Relaxed structures from a DFT study of atomic H adsorbed on Si-terminated C54-TiSi2(111) precovered with 8.8 Br per nm²

They can include metastable forms and reference structures, such as a clean host or a free molecule. Learned potentials proposed many of the starting structures, and made any amorphous part.

A slab (Br12HSi48Ti24), relaxed in rev-vdW-DF2 with the first 30 atoms held:
85
Lattice="11.8869 0 0 -3.2621 11.4608 0 0 0 22.5" pbc="T T F"
Si 0.07 2.651 6
Si 6.014 2.651 6
Si 2.945 6.471 6
Si 8.889 6.471 6
Si -0.123 10.292 6
Si 5.82 10.292 6
Si 3.042 1.896 6.934
Si 8.986 1.896 6.934
Si -0.026 5.716 6.934
Si 5.917 5.716 6.934
Si 2.849 9.536 6.934
Si 8.792 9.536 6.934
Ti 5.072 0.384 7.256
Ti 11.016 0.384 7.256
Ti 2.004 4.204 7.256
Ti 7.947 4.204 7.256
Ti -1.065 8.024 7.256
Ti 4.879 8.024 7.256
Ti -0.968 3.448 8.19
Ti 4.975 3.448 8.19
Ti 1.907 7.269 8.19
Ti 7.85 7.269 8.19
Ti -1.162 11.089 8.19
Ti 4.782 11.089 8.19
Si 1.062 1.936 8.512
Si 7.005 1.936 8.512
Si 3.937 5.757 8.512
Si 9.88 5.757 8.512
Si 0.868 9.577 8.512
Si 6.812 9.577 8.512
Si 3.964 1.237 9.434
Si 9.93 1.217 9.421
Si 0.928 5.032 9.403
Si 6.875 5.011 9.439
Si -2.14 8.824 9.424
Si 3.828 8.875 9.427
Si 2.916 3.497 9.701
Si 8.856 3.471 9.713
Si -0.208 7.283 9.658
Si 5.812 7.266 9.717
Si 8.645 11.097 9.664
Si 2.685 11.156 9.676
Si 2.997 6.649 10.468
Si -0.025 2.696 10.559
Si 5.939 2.694 10.625
Si 5.824 10.37 10.724
Si 8.79 6.441 10.839
Si -0.145 10.395 10.788
Ti 7.966 1.179 11.048
Ti 7.725 8.731 10.98
Ti 1.949 1.179 11.066
Ti -1.001 4.976 11.073
Ti 4.877 5.008 11.085
Ti 1.77 8.815 11.09
Si 3.712 10.248 11.835
Ti 10.945 0.378 11.915
Ti 5.043 0.507 11.943
Si 1.019 6.523 11.859
Ti -1.155 7.96 11.943
Si 3.882 2.722 12.046
Ti 1.822 4.134 11.972
Ti 7.836 4.094 11.979
Ti 4.789 7.958 11.964
Si -2.265 10.273 11.954
Si 9.986 2.696 12.238
Si 6.816 6.414 12.337
Si 3.203 6.168 12.908
Si 0.431 2.29 13.105
Si 5.807 3.232 13.22
Si 7.147 8.908 13.442
Si 1.128 9.343 13.449
Br 7.238 0.423 13.597
Br -0.809 5.973 13.6
Br -1.592 9.197 14.235
Br 3.954 0.052 14.318
Br 8.902 3.475 14.37
Br 4.916 8.651 14.434
Br 7.241 11.118 14.406
Br 2.47 4.708 14.618
Si 7.622 6.899 14.585
H 9.034 6.56 14.878
Br 0.684 2.033 15.404
Br 1.677 8.371 15.438
Br 5.492 3.077 15.488
Br 6.596 6.398 16.511

A slab (Br12HSi48Ti24), relaxed in rev-vdW-DF2 with the first 30 atoms held:
85
Lattice="11.8869 0 0 -3.2621 11.4608 0 0 0 22.5" pbc="T T F"
Si 0.07 2.651 6
Si 6.014 2.651 6
Si 2.945 6.471 6
Si 8.889 6.471 6
Si -0.123 10.292 6
Si 5.82 10.292 6
Si 3.042 1.896 6.934
Si 8.986 1.896 6.934
Si -0.026 5.716 6.934
Si 5.917 5.716 6.934
Si 2.849 9.536 6.934
Si 8.792 9.536 6.934
Ti 5.072 0.384 7.256
Ti 11.016 0.384 7.256
Ti 2.004 4.204 7.256
Ti 7.947 4.204 7.256
Ti -1.065 8.024 7.256
Ti 4.879 8.024 7.256
Ti -0.968 3.448 8.19
Ti 4.975 3.448 8.19
Ti 1.907 7.269 8.19
Ti 7.85 7.269 8.19
Ti -1.162 11.089 8.19
Ti 4.782 11.089 8.19
Si 1.062 1.936 8.512
Si 7.005 1.936 8.512
Si 3.937 5.757 8.512
Si 9.88 5.757 8.512
Si 0.868 9.577 8.512
Si 6.812 9.577 8.512
Si 3.97 1.226 9.444
Si 9.921 1.233 9.442
Si 0.889 5.037 9.396
Si 6.86 5.029 9.404
Si -2.137 8.827 9.448
Si 3.807 8.872 9.436
Si 2.884 3.486 9.694
Si 8.828 3.504 9.745
Si -0.136 7.267 9.722
Si 5.776 7.273 9.667
Si 2.693 11.128 9.711
Si 8.634 11.102 9.669
Si 0.017 2.696 10.506
Si 2.846 6.575 10.491
Si 6.009 2.72 10.616
Si -0.179 10.343 10.602
Si 5.706 10.342 10.569
Si 8.851 6.5 10.772
Ti 4.839 4.989 11.025
Ti 7.683 8.791 11.011
Ti 7.959 1.156 11.058
Ti -1.011 4.941 11.145
Ti 1.808 8.832 11.072
Ti 2.035 1.144 11.17
Ti -1.128 8.037 11.913
Ti 4.803 8.041 11.888
Si -2.24 10.264 11.918
Ti 10.862 0.253 11.988
Ti 4.981 0.371 11.986
Si 3.971 2.761 11.998
Si 6.764 6.502 12.04
Ti 1.875 4.142 12.062
Ti 7.845 4.141 12.143
Si 3.755 10.26 12.137
Si 9.882 2.621 12.192
Si 0.924 6.57 12.217
Si 3.234 6.15 12.828
Si 0.283 2.331 12.915
Si 6.336 9.671 13.126
H 6.131 11.272 13.085
Si 0.515 9.504 13.212
Si 5.939 2.834 13.271
Si -1.059 5.706 13.537
Br 3.026 0.37 13.716
Br 6.638 0.003 14.181
Br 7.283 5.713 14.213
Br -2.148 7.775 14.271
Br 8.95 2.875 14.404
Br 2.45 3.74 14.555
Br 4.128 7.342 14.564
Br -0.159 0.716 14.658
Br 1.041 9.059 15.376
Br 6.643 9.43 15.384
Br 5.607 2.908 15.571
Br -0.41 5.236 15.643

A slab (Br12HSi48Ti24), relaxed in rev-vdW-DF2 with the first 30 atoms held:
85
Lattice="11.8869 0 0 -3.2621 11.4608 0 0 0 22.5" pbc="T T F"
Si 0.07 2.651 6
Si 6.014 2.651 6
Si 2.945 6.471 6
Si 8.889 6.471 6
Si -0.123 10.292 6
Si 5.82 10.292 6
Si 3.042 1.896 6.934
Si 8.986 1.896 6.934
Si -0.026 5.716 6.934
Si 5.917 5.716 6.934
Si 2.849 9.536 6.934
Si 8.792 9.536 6.934
Ti 5.072 0.384 7.256
Ti 11.016 0.384 7.256
Ti 2.004 4.204 7.256
Ti 7.947 4.204 7.256
Ti -1.065 8.024 7.256
Ti 4.879 8.024 7.256
Ti -0.968 3.448 8.19
Ti 4.975 3.448 8.19
Ti 1.907 7.269 8.19
Ti 7.85 7.269 8.19
Ti -1.162 11.089 8.19
Ti 4.782 11.089 8.19
Si 1.062 1.936 8.512
Si 7.005 1.936 8.512
Si 3.937 5.757 8.512
Si 9.88 5.757 8.512
Si 0.868 9.577 8.512
Si 6.812 9.577 8.512
Si 9.914 1.233 9.423
Si 0.916 5.035 9.409
Si 6.881 5.025 9.438
Si -2.135 8.809 9.438
Si 3.82 8.851 9.427
Si 3.956 1.238 9.462
Si 2.928 3.496 9.654
Si 8.852 3.488 9.725
Si -0.189 7.262 9.708
Si 5.796 7.264 9.706
Si 2.681 11.145 9.658
Si 8.625 11.105 9.662
Si -0.033 2.652 10.518
Si 2.917 6.578 10.5
Si 5.937 2.722 10.611
Si -0.194 10.366 10.68
Si 5.817 10.388 10.747
Si 8.815 6.437 10.86
Ti 7.701 8.723 10.974
Ti 7.949 1.196 11.058
Ti 4.88 5.051 11.087
Ti 1.753 8.81 11.079
Ti -0.951 4.955 11.178
Ti 2.002 1.166 11.293
Ti 1.881 4.214 11.794
Si 3.689 10.259 11.821
Ti 10.931 0.419 11.929
Ti 5.011 0.525 11.894
Ti 4.763 7.971 11.942
Si -2.332 10.226 11.931
Si 3.901 2.837 12.022
Ti 7.792 4.116 11.992
Si 1.051 6.533 12.037
Ti -1.137 7.969 11.997
Si 9.885 2.699 12.251
Si 6.816 6.449 12.329
Si 0.314 2.521 12.987
Si 3.238 6.132 13.039
Si 5.807 3.193 13.258
Si 0.994 9.601 13.29
Si 7.152 8.925 13.447
Br 3.181 0.444 13.746
Br 7.066 0.395 13.653
Br -0.812 6.006 13.702
Br -1.693 9.147 14.299
Br 8.828 3.49 14.389
Br 4.914 8.684 14.401
Br 7.266 11.217 14.412
Si 7.592 6.903 14.597
H 8.999 6.535 14.873
Br 0.618 2.768 15.259
Br 2.997 5.769 15.275
Br 1.652 9.343 15.428
Br 5.379 2.99 15.496
Br 6.583 6.39 16.521

A slab (Br12HSi48Ti24), relaxed in rev-vdW-DF2 with the first 30 atoms held:
85
Lattice="11.8869 0 0 -3.2621 11.4608 0 0 0 22.5" pbc="T T F"
Si 0.07 2.651 6
Si 6.014 2.651 6
Si 2.945 6.471 6
Si 8.889 6.471 6
Si -0.123 10.292 6
Si 5.82 10.292 6
Si 3.042 1.896 6.934
Si 8.986 1.896 6.934
Si -0.026 5.716 6.934
Si 5.917 5.716 6.934
Si 2.849 9.536 6.934
Si 8.792 9.536 6.934
Ti 5.072 0.384 7.256
Ti 11.016 0.384 7.256
Ti 2.004 4.204 7.256
Ti 7.947 4.204 7.256
Ti -1.065 8.024 7.256
Ti 4.879 8.024 7.256
Ti -0.968 3.448 8.19
Ti 4.975 3.448 8.19
Ti 1.907 7.269 8.19
Ti 7.85 7.269 8.19
Ti -1.162 11.089 8.19
Ti 4.782 11.089 8.19
Si 1.062 1.936 8.512
Si 7.005 1.936 8.512
Si 3.937 5.757 8.512
Si 9.88 5.757 8.512
Si 0.868 9.577 8.512
Si 6.812 9.577 8.512
Si 3.987 1.227 9.432
Si 9.938 1.218 9.432
Si 0.929 5.036 9.408
Si 6.851 5.017 9.421
Si -2.136 8.81 9.423
Si 3.804 8.874 9.422
Si 2.917 3.472 9.705
Si 8.847 3.477 9.706
Si -0.208 7.285 9.682
Si 5.796 7.284 9.71
Si 8.65 11.095 9.658
Si 2.713 11.153 9.704
Si 2.946 6.616 10.463
Si -0.01 2.701 10.575
Si 5.948 2.697 10.637
Si 8.787 6.426 10.746
Si 5.826 10.378 10.712
Si -0.11 10.388 10.792
Ti 1.978 1.178 11.047
Ti 7.751 8.746 10.982
Ti 7.958 1.162 11.052
Ti -1.012 4.979 11.05
Ti 4.851 4.999 11.069
Ti 1.803 8.806 11.16
Ti 10.979 0.375 11.911
Si 0.969 6.516 11.929
Si 3.753 10.231 11.899
Si -2.219 10.295 11.909
Ti 5.076 0.498 11.974
Ti 1.837 4.115 11.981
Ti 7.856 4.129 11.961
Ti -1.272 7.874 11.997
Ti 4.744 7.929 11.969
Si 3.914 2.713 12.082
Si 9.928 2.638 12.164
Si 6.755 6.397 12.159
Si 3.168 6.184 12.902
H 0.419 3.6 13.127
Si 0.603 2.039 13.155
Si 5.846 3.282 13.24
Si 6.936 9.082 13.303
Si 8.497 7.228 13.495
Br 7.312 0.41 13.62
Si 1.11 9.386 13.55
Br -0.661 5.949 13.747
Br 9.012 3.47 14.295
Br -1.357 9.345 14.27
Br 4.144 0.154 14.437
Br 7.223 11.102 14.453
Br 5.141 8.3 14.588
Br 2.608 4.733 14.672
Br 0.961 1.845 15.413
Br 5.691 3.327 15.532
Br 1.776 8.396 15.497
Br 8.448 6.874 15.781

A slab (Br12Si48Ti24), relaxed in rev-vdW-DF2 with the first 30 atoms held:
84
Lattice="11.8869 0 0 -3.2621 11.4608 0 0 0 22.5" pbc="T T F"
Si 0.07 2.651 6
Si 6.014 2.651 6
Si 2.945 6.471 6
Si 8.889 6.471 6
Si -0.123 10.292 6
Si 5.82 10.292 6
Si 3.042 1.896 6.934
Si 8.986 1.896 6.934
Si -0.026 5.716 6.934
Si 5.917 5.716 6.934
Si 2.849 9.536 6.934
Si 8.792 9.536 6.934
Ti 5.072 0.384 7.256
Ti 11.016 0.384 7.256
Ti 2.004 4.204 7.256
Ti 7.947 4.204 7.256
Ti -1.065 8.024 7.256
Ti 4.879 8.024 7.256
Ti -0.968 3.448 8.19
Ti 4.975 3.448 8.19
Ti 1.907 7.269 8.19
Ti 7.85 7.269 8.19
Ti -1.162 11.089 8.19
Ti 4.782 11.089 8.19
Si 1.062 1.936 8.512
Si 7.005 1.936 8.512
Si 3.937 5.757 8.512
Si 9.88 5.757 8.512
Si 0.868 9.577 8.512
Si 6.812 9.577 8.512
Si 3.971 1.226 9.446
Si 9.923 1.229 9.438
Si 0.892 5.041 9.396
Si 6.859 5.027 9.408
Si 3.8 8.877 9.43
Si -2.143 8.827 9.454
Si 2.884 3.485 9.696
Si 8.828 3.503 9.745
Si -0.132 7.274 9.723
Si 5.768 7.274 9.663
Si 2.7 11.129 9.723
Si 8.642 11.111 9.665
Si 0.019 2.698 10.511
Si 2.849 6.576 10.493
Si 6.011 2.712 10.621
Si -0.176 10.337 10.605
Si 5.719 10.347 10.558
Si 8.846 6.501 10.767
Ti 4.838 4.984 11.025
Ti 7.669 8.785 11.017
Ti 7.973 1.15 11.066
Ti -1.017 4.946 11.136
Ti 1.833 8.844 11.088
Ti 2.034 1.145 11.163
Ti -1.135 8.039 11.913
Ti 4.791 8.034 11.879
Si -2.248 10.274 11.915
Ti 10.875 0.273 11.96
Ti 4.986 0.362 12.008
Si 3.967 2.759 12.008
Si 6.76 6.512 12.041
Ti 1.862 4.141 12.063
Ti 7.84 4.149 12.141
Si 9.872 2.622 12.187
Si 0.918 6.575 12.215
Si 3.82 10.301 12.204
Si 3.223 6.143 12.832
Si 0.276 2.334 12.922
Si 6.21 9.903 13.068
Si 0.507 9.493 13.22
Si 5.937 2.838 13.278
Si -1.072 5.71 13.525
Br 3.001 0.366 13.716
Br 7.267 5.717 14.212
Br 6.546 0 14.255
Br -2.184 7.788 14.257
Br 8.938 2.871 14.394
Br 11.67 0.689 14.622
Br 2.467 3.773 14.557
Br 4.122 7.349 14.551
Br 6.461 9.521 15.347
Br 0.998 9.03 15.388
Br 5.612 2.943 15.58
Br -0.432 5.242 15.631
